Relaxed structures from a DFT study of In on Zn's site at the prismatic stacking fault on (11-20) in ZnO (P63mc)

They can include metastable forms and reference structures, such as a clean host or a free molecule. Learned potentials proposed many of the starting structures, and made any amorphous part.

A guest at one site (InO120Zn119, charge +1), relaxed in r2SCAN:
240
Lattice="10.4233 0 0 0 11.2085 0 -2.6058 0 24.4823" pbc="T T T"
Zn -0.022 0.923 0.724
O 3.21 0.936 0.685
O 8.423 0.926 0.715
O 0.614 4.667 0.696
Zn 2.588 4.675 0.711
O 5.831 4.674 0.721
Zn 7.81 4.678 0.722
Zn -0.009 6.538 0.709
O 3.221 6.539 0.693
Zn 5.196 6.537 0.728
O 8.437 6.54 0.704
O 0.611 10.27 0.696
Zn 2.585 10.27 0.707
O 5.813 10.275 0.685
Zn 7.796 10.267 0.715
Zn 5.179 0.923 0.782
O 0.622 1.866 2.314
Zn 2.596 1.871 2.332
O 5.837 1.874 2.341
Zn 7.815 1.872 2.347
Zn -0.003 3.736 2.328
O 3.228 3.735 2.311
Zn 5.204 3.74 2.347
O 8.442 3.735 2.32
O 0.625 7.473 2.313
Zn 2.601 7.475 2.325
O 5.838 7.479 2.319
Zn 7.817 7.473 2.332
Zn -0.007 9.337 2.329
O 3.231 9.343 2.308
Zn 5.206 9.34 2.335
O 8.438 9.343 2.318
Zn 0.006 0.931 3.947
O 3.238 0.934 3.929
O 8.453 0.934 3.942
O 0.634 4.67 3.931
Zn 2.611 4.674 3.942
O 5.848 4.675 3.941
Zn 7.825 4.674 3.948
Zn 0.007 6.537 3.942
O 3.241 6.541 3.927
Zn 5.218 6.541 3.948
O 8.453 6.54 3.934
O 0.633 10.273 3.93
Zn 2.609 10.275 3.94
O 5.845 10.277 3.932
Zn 7.824 10.276 3.948
Zn 5.214 0.932 3.967
O 3.248 3.74 5.547
O 0.643 7.471 5.548
O 3.248 9.344 5.546
O 0.643 1.867 5.55
Zn 2.619 1.874 5.558
O 5.856 1.871 5.561
Zn 7.833 1.875 5.566
Zn 0.015 3.734 5.558
Zn 5.225 3.737 5.565
O 8.461 3.74 5.553
Zn 2.62 7.477 5.555
O 5.855 7.474 5.552
Zn 7.833 7.477 5.56
Zn 0.014 9.337 5.558
Zn 5.225 9.338 5.56
O 8.46 9.343 5.552
Zn 0.02 0.924 7.169
O 3.255 0.942 7.163
Zn 5.23 0.924 7.175
O 8.468 0.941 7.171
O 0.65 4.665 7.166
Zn 2.625 4.683 7.165
O 5.862 4.667 7.17
Zn 7.837 4.684 7.17
Zn 0.02 6.529 7.167
O 3.256 6.547 7.163
Zn 5.231 6.53 7.169
O 8.468 6.547 7.167
O 0.65 10.268 7.165
Zn 2.625 10.286 7.165
O 5.862 10.27 7.166
Zn 7.837 10.287 7.17
O 0.664 1.862 8.777
Zn 2.638 1.88 8.791
O 5.876 1.863 8.78
Zn 7.851 1.881 8.797
Zn 0.034 3.728 8.795
O 3.27 3.746 8.774
Zn 5.245 3.729 8.796
O 8.482 3.746 8.779
O 0.664 7.466 8.777
Zn 2.639 7.484 8.791
O 5.876 7.467 8.777
Zn 7.851 7.484 8.796
Zn 0.033 9.332 8.794
O 3.27 9.35 8.774
Zn 5.245 9.332 8.794
O 8.482 9.35 8.779
Zn 0.052 0.968 10.376
O 3.295 0.993 10.379
Zn 5.264 0.968 10.376
O 8.507 0.994 10.386
O 0.689 4.613 10.385
Zn 2.658 4.641 10.373
O 5.901 4.614 10.385
Zn 7.87 4.64 10.377
Zn 0.053 6.574 10.376
O 3.294 6.601 10.382
Zn 5.264 6.574 10.376
O 8.507 6.6 10.386
O 0.689 10.216 10.385
Zn 2.658 10.241 10.374
O 5.9 10.216 10.384
Zn 7.87 10.242 10.378
O 0.685 0.994 12.249
Zn 2.654 0.971 12.241
O 5.899 0.993 12.246
O 3.293 4.616 12.244
Zn 5.262 4.639 12.249
O 8.504 4.614 12.249
O 0.686 6.599 12.249
Zn 2.656 6.576 12.247
O 5.898 6.599 12.247
O 3.291 10.219 12.246
Zn 5.261 10.241 12.248
O 8.504 10.217 12.25
Zn 7.868 0.97 12.25
Zn 0.05 4.639 12.25
Zn 7.868 6.575 12.251
Zn 0.05 10.241 12.251
Zn 0.024 1.88 13.83
O 3.262 1.866 13.844
Zn 5.237 1.881 13.825
Zn 2.63 3.732 13.824
Zn 7.843 3.729 13.832
Zn 0.025 7.483 13.833
Zn 5.237 7.483 13.83
Zn 2.63 9.333 13.828
Zn 7.842 9.331 13.832
O 8.473 1.862 13.856
O 0.655 3.746 13.857
O 5.868 3.746 13.854
O 3.262 7.468 13.852
O 8.474 7.466 13.857
O 5.867 9.349 13.854
O 0.656 9.35 13.858
Zn 2.608 0.923 15.434
O 0.634 0.941 15.469
O 5.849 0.941 15.458
Zn 7.824 0.923 15.456
Zn 0.005 4.684 15.46
O 3.244 4.67 15.458
Zn 5.22 4.685 15.455
O 8.455 4.664 15.469
O 0.637 6.548 15.471
Zn 2.612 6.533 15.454
O 5.85 6.547 15.465
Zn 7.825 6.528 15.46
Zn 0.003 10.284 15.461
O 3.242 10.271 15.466
Zn 5.218 10.286 15.455
O 8.453 10.267 15.47
Zn -0.009 1.874 17.066
O 3.232 1.871 17.056
Zn 5.21 1.875 17.053
O 8.44 1.864 17.084
O 0.623 3.738 17.086
Zn 2.599 3.737 17.051
O 5.838 3.738 17.079
Zn 7.815 3.734 17.071
Zn -0.004 7.478 17.073
O 3.233 7.476 17.078
Zn 5.212 7.477 17.068
O 8.443 7.47 17.085
O 0.626 9.347 17.089
Zn 2.601 9.337 17.063
O 5.833 9.346 17.081
Zn 7.811 9.334 17.07
Zn 2.574 0.923 18.616
O 0.605 0.938 18.713
O 5.817 0.928 18.684
Zn 7.796 0.922 18.676
O -1.991 4.666 18.703
Zn -0.017 4.676 18.687
O 3.225 4.673 18.677
Zn 5.204 4.679 18.677
O 0.615 6.541 18.704
Zn 2.591 6.536 18.671
O 5.832 6.541 18.695
Zn 7.809 6.537 18.69
Zn -0.021 10.271 18.692
O 3.207 10.274 18.714
Zn 5.19 10.268 18.684
O 8.429 10.27 18.703
O 3.23 1.904 20.244
O -2.052 1.862 20.326
Zn -0.091 1.889 20.278
Zn 5.248 1.891 20.274
O 0.599 3.727 20.323
Zn 2.569 3.797 20.281
O 5.813 3.755 20.318
Zn 7.792 3.755 20.315
O 3.217 7.436 20.317
O -1.998 7.466 20.323
Zn -0.024 7.462 20.317
Zn 5.198 7.453 20.31
O 0.6 9.345 20.33
Zn 2.569 9.272 20.273
O 5.812 9.329 20.306
Zn 7.791 9.325 20.3
O 0.528 0.933 21.94
In 2.602 0.928 21.94
O 5.726 0.933 21.941
Zn 7.74 0.931 21.941
O 3.201 4.642 21.941
O -2.002 4.667 21.941
Zn -0.029 4.672 21.94
Zn 5.184 4.674 21.941
O 0.607 6.535 21.94
Zn 2.583 6.523 21.94
O 5.814 6.537 21.941
Zn 7.793 6.538 21.941
Zn -0.093 10.227 21.94
O 3.228 10.177 21.94
Zn 5.246 10.221 21.941
O -2.054 10.274 21.941
O -2.052 1.862 23.556
Zn -0.091 1.889 23.602
O 3.23 1.904 23.637
Zn 5.248 1.89 23.608
O 0.599 3.727 23.557
Zn 2.569 3.797 23.6
O 5.812 3.754 23.563
Zn 7.791 3.755 23.566
O 3.217 7.436 23.563
O -1.998 7.466 23.558
Zn -0.024 7.461 23.564
Zn 5.197 7.452 23.572
O 0.599 9.344 23.55
Zn 2.569 9.273 23.608
O 5.812 9.328 23.575
Zn 7.791 9.325 23.582

A guest at one site (InO120Zn119, charge +1), relaxed in r2SCAN:
240
Lattice="10.4233 0 0 0 11.2085 0 -2.6058 0 24.4823" pbc="T T T"
Zn -0.026 0.919 0.718
O 3.206 0.938 0.686
Zn 5.176 0.867 0.744
O 8.418 0.922 0.711
O 0.554 4.665 0.692
Zn 2.515 4.691 0.738
Zn 7.854 4.693 0.744
O 3.205 6.529 0.693
Zn -0.025 6.558 0.702
Zn 5.175 6.599 0.735
O 8.419 6.556 0.699
O 5.823 10.238 0.699
O 0.608 10.269 0.694
Zn 2.583 10.264 0.7
Zn 7.804 10.255 0.708
O 5.836 4.707 0.773
O 0.612 1.864 2.314
Zn 2.585 1.864 2.325
O 5.814 1.869 2.303
Zn 7.797 1.861 2.333
Zn -0.021 3.725 2.342
O 3.211 3.739 2.303
O 8.424 3.729 2.334
O 0.615 7.469 2.314
Zn 2.589 7.478 2.329
O 5.831 7.476 2.339
Zn 7.811 7.481 2.34
Zn -0.008 9.34 2.327
O 3.222 9.342 2.312
Zn 5.197 9.339 2.346
O 8.438 9.342 2.322
Zn 5.18 3.726 2.4
Zn -0.006 0.93 3.947
O 3.232 0.938 3.926
O 8.439 0.938 3.936
O 0.623 4.668 3.932
Zn -0.003 6.538 3.946
O 3.229 6.538 3.929
O 8.443 6.538 3.938
O 0.626 10.274 3.931
Zn 2.602 10.278 3.943
O 5.839 10.28 3.937
Zn 7.818 10.277 3.95
Zn 5.207 0.933 3.953
Zn 2.597 4.674 3.95
O 5.838 4.675 3.959
Zn 7.816 4.675 3.965
Zn 5.205 6.542 3.965
O 0.634 1.866 5.549
O 3.239 3.739 5.548
O 0.636 7.47 5.549
O 3.242 9.345 5.547
Zn 2.61 1.871 5.559
O 5.847 1.869 5.551
Zn 7.825 1.873 5.567
Zn 0.007 3.732 5.566
Zn 5.215 3.732 5.586
O 8.454 3.738 5.561
Zn 2.612 7.479 5.56
O 5.849 7.476 5.56
Zn 7.827 7.479 5.567
Zn 0.008 9.338 5.561
Zn 5.219 9.342 5.566
O 8.454 9.345 5.553
Zn 0.014 0.924 7.172
O 3.251 0.943 7.163
Zn 5.226 0.925 7.174
O 8.463 0.942 7.17
O 0.645 4.666 7.167
Zn 2.619 4.684 7.172
O 5.858 4.669 7.178
Zn 7.833 4.684 7.18
Zn 0.015 6.53 7.172
O 3.251 6.547 7.164
Zn 5.226 6.532 7.179
O 8.464 6.547 7.17
O 0.646 10.269 7.166
Zn 2.62 10.287 7.17
O 5.858 10.272 7.169
Zn 7.833 10.287 7.175
O 0.662 1.862 8.777
Zn 2.636 1.879 8.797
O 5.873 1.863 8.778
Zn 7.849 1.879 8.801
Zn 0.032 3.728 8.8
O 3.267 3.745 8.776
Zn 5.241 3.728 8.806
O 8.48 3.745 8.783
O 0.662 7.467 8.778
Zn 2.637 7.485 8.797
O 5.874 7.469 8.782
Zn 7.849 7.485 8.802
Zn 0.032 9.333 8.799
Zn 5.243 9.334 8.801
O 3.268 9.351 8.776
O 8.48 9.351 8.78
Zn 0.053 0.97 10.381
O 3.295 0.996 10.384
Zn 5.265 0.97 10.381
O 8.507 0.995 10.388
O 0.689 4.614 10.386
Zn 2.658 4.639 10.378
O 5.902 4.615 10.388
Zn 7.872 4.639 10.384
Zn 0.053 6.575 10.381
O 3.295 6.599 10.383
Zn 5.265 6.576 10.383
O 8.507 6.599 10.388
O 0.689 10.218 10.386
Zn 2.659 10.243 10.379
O 5.902 10.219 10.386
Zn 7.871 10.243 10.382
O 5.901 0.995 12.249
O 3.296 4.615 12.245
O 3.296 10.219 12.247
O 0.69 0.995 12.25
Zn 2.659 0.97 12.253
Zn 7.871 0.97 12.256
Zn 0.053 4.639 12.255
Zn 5.265 4.639 12.255
O 8.508 4.615 12.252
O 0.69 6.599 12.25
Zn 2.659 6.575 12.251
O 5.902 6.599 12.25
Zn 7.871 6.575 12.256
Zn 0.053 10.243 12.255
Zn 5.265 10.243 12.254
O 8.507 10.218 12.251
Zn 0.031 1.879 13.837
Zn 5.243 1.88 13.835
Zn 2.636 3.728 13.828
Zn 7.849 3.728 13.837
Zn 0.031 7.485 13.837
Zn 5.243 7.486 13.835
Zn 2.637 9.335 13.833
Zn 7.849 9.333 13.837
O 3.267 1.863 13.856
O 8.48 1.862 13.859
O 0.661 3.746 13.858
O 5.875 3.745 13.855
O 3.268 7.469 13.852
O 8.48 7.467 13.859
O 0.662 9.351 13.858
O 5.874 9.351 13.856
O 0.645 0.943 15.471
Zn 2.62 0.925 15.46
O 5.857 0.942 15.467
Zn 7.832 0.924 15.464
Zn 0.014 4.684 15.462
O 3.252 4.669 15.457
Zn 5.227 4.685 15.456
O 8.463 4.666 15.469
O 0.645 6.547 15.47
Zn 2.62 6.533 15.455
O 5.858 6.548 15.466
Zn 7.833 6.53 15.464
Zn 0.015 10.287 15.465
O 3.252 10.272 15.466
Zn 5.227 10.287 15.462
O 8.463 10.269 15.471
Zn 2.609 3.733 17.049
Zn 0.005 1.871 17.076
O 3.241 1.869 17.084
Zn 5.219 1.873 17.069
O 8.452 1.866 17.087
O 0.633 3.739 17.087
O 5.848 3.739 17.075
Zn 7.825 3.732 17.07
Zn 0.007 7.479 17.074
O 3.243 7.476 17.075
Zn 5.221 7.48 17.069
O 8.454 7.471 17.086
O 0.636 9.345 17.088
Zn 2.613 9.342 17.068
O 5.849 9.345 17.082
Zn 7.826 9.338 17.075
O 0.626 0.938 18.709
Zn 2.602 0.933 18.682
O 5.833 0.938 18.7
Zn 7.811 0.93 18.688
O -1.983 4.668 18.704
Zn -0.009 4.674 18.685
O 3.232 4.676 18.676
Zn 5.211 4.676 18.672
O 0.624 6.539 18.706
Zn 2.599 6.542 18.67
O 5.838 6.539 18.698
Zn 7.815 6.538 18.689
O -1.98 10.275 18.704
Zn -0.004 10.278 18.691
O 3.233 10.281 18.698
Zn 5.212 10.277 18.686
Zn 2.574 3.726 20.235
O -1.994 1.864 20.322
Zn -0.02 1.864 20.31
O 3.208 1.869 20.332
Zn 5.191 1.861 20.303
O 0.605 3.739 20.332
O 5.818 3.729 20.302
Zn 7.796 3.725 20.294
O -1.99 7.469 20.321
Zn -0.016 7.477 20.305
O 3.226 7.476 20.296
Zn 5.205 7.481 20.295
O 0.616 9.342 20.323
Zn 2.591 9.339 20.289
O 5.832 9.343 20.313
Zn 7.809 9.34 20.308
O 0.6 0.938 21.949
Zn 2.57 0.867 21.891
O 5.812 0.922 21.925
Zn 7.791 0.919 21.918
O -2.051 4.665 21.944
Zn -0.091 4.691 21.897
O 3.231 4.707 21.863
Zn 5.249 4.693 21.892
O 0.6 6.529 21.942
Zn 2.57 6.6 21.9
O 5.813 6.557 21.936
Zn 7.792 6.558 21.933
O 3.218 10.239 21.936
O -1.998 10.269 21.942
Zn -0.023 10.264 21.935
Zn 5.198 10.255 21.928
Zn -0.093 1.821 23.558
O 3.229 1.771 23.559
Zn 5.247 1.815 23.559
O -2.054 1.868 23.559
O 0.528 3.735 23.559
In 2.602 3.73 23.559
O 5.727 3.736 23.559
Zn 7.741 3.734 23.559
O 3.202 7.445 23.559
O -2.002 7.47 23.559
Zn -0.028 7.475 23.559
Zn 5.185 7.476 23.559
O 0.608 9.338 23.559
Zn 2.583 9.325 23.559
O 5.815 9.34 23.559
Zn 7.794 9.34 23.559
